Relaxed crystal structures

Cu2Ga2Te3S (C2), relaxed in r2SCAN+rVV10:
{"group": "I2", "cell": {"a": 5.819, "b": 5.835, "c": 11.565, "beta": 89.3}, "sites": [["Cu", "4c", 0.2224, 0.017, 0.1131], ["Ga", "4c", 0.7676, 0.4723, 0.1195], ["S", "2a", 0, 0.2422, 0], ["Te", "2b", 0.5, 0.7483, 0], ["Te", "4c", 0.4839, 0.2393, 0.2502]]}

Cu2SiTe2S (Cc), relaxed in r2SCAN+rVV10:
{"group": "Cc", "cell": {"a": 6.903, "b": 12.076, "c": 6.808, "beta": 108.64}, "sites": [["Cu", "4a", 0.383, 0.2215, 0.617], ["Cu", "4a", 0.338, 0.4153, 0.1202], ["Si", "4a", 0.3702, 0.0744, 0.1278], ["Te", "4a", -0.0112, 0.0891, 0.0166], ["Te", "4a", 0.9962, 0.2538, 0.5062], ["S", "4a", 0.99, 0.4305, 0.9911]]}

Cu2Ga2Se3S (C2), relaxed in r2SCAN+rVV10:
{"group": "I2", "cell": {"a": 5.501, "b": 5.517, "c": 10.906, "beta": 89.63}, "sites": [["Cu", "4c", 0.234, 0.008, 0.1178], ["Ga", "4c", 0.7554, 0.4886, 0.1233], ["S", "2a", 0, 0.2484, 0], ["Se", "2b", 0.5, 0.7484, 0], ["Se", "4c", 0.4927, 0.2428, 0.2498]]}

Cu2Ga2Te3S (C2), relaxed in r2SCAN:
{"group": "I2", "cell": {"a": 5.847, "b": 5.865, "c": 11.62, "beta": 89.32}, "sites": [["Cu", "4c", 0.2219, 0.017, 0.113], ["Ga", "4c", 0.7673, 0.4728, 0.1195], ["S", "2a", 0, 0.2435, 0], ["Te", "2b", 0.5, 0.7483, 0], ["Te", "4c", 0.4844, 0.2397, 0.2502]]}

Cu2Ga2Te3S (Pc), relaxed in r2SCAN+rVV10:
{"group": "Pn", "cell": {"a": 8.199, "b": 7.104, "c": 6.746, "beta": 89.69}, "sites": [["Cu", "2a", 0.125, 0.1225, 0.489], ["Cu", "2a", 0.349, 0.6772, 0.4882], ["Ga", "2a", 0.1241, 0.8224, 0.0242], ["Ga", "2a", 0.388, 0.321, 0.9883], ["S", "2a", 0.123, 0.8252, 0.3704], ["Te", "2a", 0.3627, 0.3312, 0.3768], ["Te", "2a", 0.1162, 0.1591, 0.8666], ["Te", "2a", 0.3835, 0.6729, 0.8654]]}

Cu2Ga2Te3S (Cm), relaxed in r2SCAN+rVV10:
{"group": "Cm", "cell": {"a": 13.626, "b": 4.118, "c": 7.141, "beta": 99.55}, "sites": [["Cu", "2a", 0.012, 0, 0.004], ["Cu", "2a", 0.7253, 0, 0.1936], ["Ga", "2a", 0.4783, 0, 0.5012], ["Ga", "2a", 0.2336, 0, 0.7809], ["S", "2a", 0.1783, 0, 0.0623], ["Te", "2a", 0.9192, 0, 0.2886], ["Te", "2a", 0.676, 0, 0.5468], ["Te", "2a", 0.4299, 0, 0.8343]]}
